Relaxed structures: P4/nmm TaMoN(001) on P4/mmm FePt(001)

4 cells of TaMoN(001) on 5 of FePt(001), with [010] along [120]; the film is strained by −0.7% and −0.7% in the plane and +0.6% along its normal. The learned potential PET-MAD placed the film on the substrate, for up to three pairs of terminations. DFT then relaxed up to 6 Å on each side of the interface, with the rest of the substrate held and the rest of the film rigid, and the same atoms of each slab alone.

The interface (20 Fe, 16 Mo, 16 N, 20 Pt and 16 Ta atoms), relaxed in r2SCAN+rVV10:
88
Lattice="2.7272 5.4544 0 -5.4544 2.7272 0 0 0 43.2" pbc="T T F"
Pt -1.364 1.364 7.359
Pt -4.091 4.091 7.359
Pt -1.364 4.091 7.359
Pt 1.364 4.091 7.359
Pt -1.364 6.818 7.359
Fe 0 0 9.214
Fe -2.727 2.727 9.214
Fe 0 2.727 9.214
Fe -2.727 5.454 9.214
Fe 0 5.454 9.214
Pt -1.364 1.364 11.069
Pt -4.091 4.091 11.069
Pt -1.364 4.091 11.069
Pt 1.364 4.091 11.069
Pt -1.364 6.818 11.069
Fe 0 0 12.923
Fe -2.727 2.727 12.923
Fe 0 2.727 12.923
Fe -2.727 5.454 12.923
Fe 0 5.454 12.923
Pt -1.364 1.364 14.778
Pt -4.091 4.091 14.778
Pt -1.364 4.091 14.778
Pt 1.364 4.091 14.778
Pt -1.364 6.818 14.778
Fe -2.727 2.727 16.614
Fe 0.016 2.727 16.635
Fe 0 5.438 16.635
Fe -2.727 5.471 16.635
Fe 2.71 5.455 16.635
Pt -1.387 1.368 18.484
Pt -4.069 4.087 18.48
Pt -1.368 4.068 18.483
Pt 1.363 4.091 18.544
Pt -1.36 6.84 18.482
Fe -0.04 0.082 20.272
Fe 0.044 2.643 20.273
Fe -0.083 5.413 20.272
Fe -2.644 5.496 20.273
Fe -2.731 2.727 20.448
N -0.001 1.364 22.396
N -2.728 2.728 22.419
N -1.365 5.455 22.396
N 1.362 4.091 22.576
Ta -0.683 3.458 22.698
Ta -3.459 4.773 22.698
Ta 0.729 6.136 22.698
Ta -2.047 7.451 22.698
Mo -0.001 1.364 24.632
Mo -2.729 2.727 24.613
Mo -1.365 5.455 24.632
Mo 1.362 4.091 24.691
Mo -0.687 3.406 26.139
Mo -3.407 4.769 26.139
Mo 0.677 6.14 26.139
Mo -2.043 7.503 26.139
Ta -0.002 1.364 27.994
Ta -2.729 2.727 27.994
Ta 1.362 4.091 27.994
Ta -1.365 5.455 27.994
N -0.684 3.408 28.337
N -3.411 4.772 28.337
N 0.68 6.136 28.337
N -2.047 7.499 28.337
N -0.002 1.364 30.262
N -2.729 2.728 30.262
N 1.362 4.091 30.262
N -1.365 5.455 30.262
Ta -0.683 3.41 30.604
Ta -3.41 4.773 30.604
Ta 0.68 6.137 30.604
Ta -2.047 7.5 30.604
Mo -0.007 1.36 32.443
Mo -2.735 2.723 32.443
Mo 1.356 4.087 32.443
Mo -1.371 5.451 32.443
Mo -0.687 3.405 33.94
Mo -3.414 4.769 33.94
Mo 0.677 6.133 33.94
Mo -2.051 7.496 33.94
Ta -0.006 1.358 35.781
Ta -2.733 2.722 35.781
Ta 1.358 4.086 35.781
Ta -1.37 5.449 35.781
N -0.688 3.402 36.147
N -3.415 4.765 36.147
N 0.675 6.129 36.147
N -2.052 7.493 36.147

The strained slab of P4/nmm TaMoN(001) alone (16 Mo, 16 N and 16 Ta atoms), relaxed in r2SCAN+rVV10:
48
Lattice="2.7272 5.4544 0 -5.4544 2.7272 0 0 0 26.88" pbc="T T F"
N 0 1.369 6.545
N -2.727 2.732 6.545
N 1.364 4.096 6.545
N -1.363 5.46 6.545
Ta -0.681 3.415 6.94
Ta -3.408 4.777 6.94
Ta 0.683 6.142 6.94
Ta -2.045 7.505 6.94
Mo 0 1.369 8.755
Mo -2.727 2.733 8.755
Mo 1.364 4.096 8.755
Mo -1.363 5.46 8.755
Mo -0.681 3.415 10.292
Mo -3.408 4.779 10.292
Mo 0.683 6.142 10.292
Mo -2.045 7.506 10.292
Ta 0.001 1.37 12.136
Ta -2.726 2.733 12.136
Ta 1.364 4.097 12.136
Ta -1.363 5.46 12.136
N -0.682 3.414 12.479
N -3.409 4.778 12.479
N 0.682 6.141 12.479
N -2.045 7.505 12.479
N 0 1.37 14.403
N -2.727 2.733 14.403
N 1.364 4.097 14.403
N -1.363 5.461 14.403
Ta -0.681 3.416 14.746
Ta -3.408 4.779 14.746
Ta 0.682 6.143 14.746
Ta -2.045 7.506 14.746
Mo -0.005 1.366 16.585
Mo -2.732 2.729 16.585
Mo 1.358 4.093 16.585
Mo -1.369 5.457 16.585
Mo -0.685 3.411 18.082
Mo -3.412 4.775 18.082
Mo 0.679 6.138 18.082
Mo -2.048 7.502 18.082
Ta -0.004 1.364 19.923
Ta -2.731 2.728 19.923
Ta 1.36 4.091 19.923
Ta -1.367 5.455 19.923
N -0.686 3.408 20.289
N -3.413 4.771 20.289
N 0.678 6.135 20.289
N -2.05 7.498 20.289

The interface (20 Fe, 16 Mo, 16 N, 20 Pt and 16 Ta atoms), relaxed in r2SCAN+rVV10:
88
Lattice="2.7272 5.4544 0 -5.4544 2.7272 0 0 0 43.2" pbc="T T F"
Fe 0 0 7.04
Fe -2.727 2.727 7.04
Fe 0 2.727 7.04
Fe -2.727 5.454 7.04
Fe 0 5.454 7.04
Pt -1.364 1.364 8.895
Pt -4.091 4.091 8.895
Pt -1.364 4.091 8.895
Pt 1.364 4.091 8.895
Pt -1.364 6.818 8.895
Fe 0 0 10.75
Fe -2.727 2.727 10.75
Fe 0 2.727 10.75
Fe -2.727 5.454 10.75
Fe 0 5.454 10.75
Pt -1.364 1.364 12.604
Pt -4.091 4.091 12.604
Pt -1.364 4.091 12.604
Pt 1.364 4.091 12.604
Pt -1.364 6.818 12.604
Fe 0 0 14.459
Fe -2.727 2.727 14.459
Fe 0 2.727 14.459
Fe -2.727 5.454 14.459
Fe 0 5.454 14.459
Pt -4.098 4.098 16.289
Pt -1.371 4.082 16.289
Pt 1.372 4.097 16.292
Pt -1.356 6.809 16.292
Pt -1.364 1.362 16.387
Fe -5.364 2.681 18.17
Fe -2.812 2.775 18.172
Fe 0.045 2.81 18.17
Fe -0.049 5.362 18.172
Fe -2.724 5.45 18.169
Pt -1.363 1.358 19.816
Pt -4.092 4.096 20.006
Pt -1.37 4.085 20.003
Pt 1.369 4.09 19.999
Pt -1.359 6.811 19.996
N 0.683 2.007 22.425
N -2.034 3.357 22.432
N 2.059 4.746 22.429
N -0.656 6.096 22.436
Ta -2.713 5.416 22.524
Ta -1.352 1.325 22.561
Ta -4.077 2.688 22.585
Ta 0.012 4.052 22.585
Mo 0.699 2.006 24.571
Mo -2.033 3.373 24.574
Mo 2.059 4.729 24.572
Mo -0.672 6.096 24.576
Mo -4.078 2.687 26.049
Mo 0.013 4.05 26.049
Mo -1.35 1.323 26.05
Mo -2.714 5.414 26.051
Ta 0.695 2.005 27.907
Ta -2.032 3.368 27.907
Ta 2.059 4.732 27.907
Ta -0.669 6.095 27.907
N -1.351 1.322 28.25
N -4.078 2.686 28.25
N 0.013 4.049 28.25
N -2.715 5.413 28.25
N 0.695 2.005 30.174
N -2.033 3.368 30.174
N 2.058 4.732 30.174
N -0.669 6.095 30.174
Ta -1.35 1.323 30.517
Ta -4.077 2.687 30.517
Ta 0.013 4.05 30.517
Ta -2.714 5.414 30.517
Mo 0.689 2.001 32.355
Mo -2.038 3.364 32.355
Mo 2.053 4.728 32.355
Mo -0.675 6.091 32.355
Mo -1.354 1.319 33.853
Mo -4.081 2.683 33.853
Mo 0.009 4.046 33.853
Mo -2.718 5.41 33.853
Ta 0.691 1.999 35.694
Ta -2.037 3.363 35.694
Ta 2.054 4.726 35.694
Ta -0.673 6.09 35.694
N -1.355 1.315 36.06
N -4.082 2.679 36.06
N 0.008 4.043 36.06
N -2.719 5.406 36.06
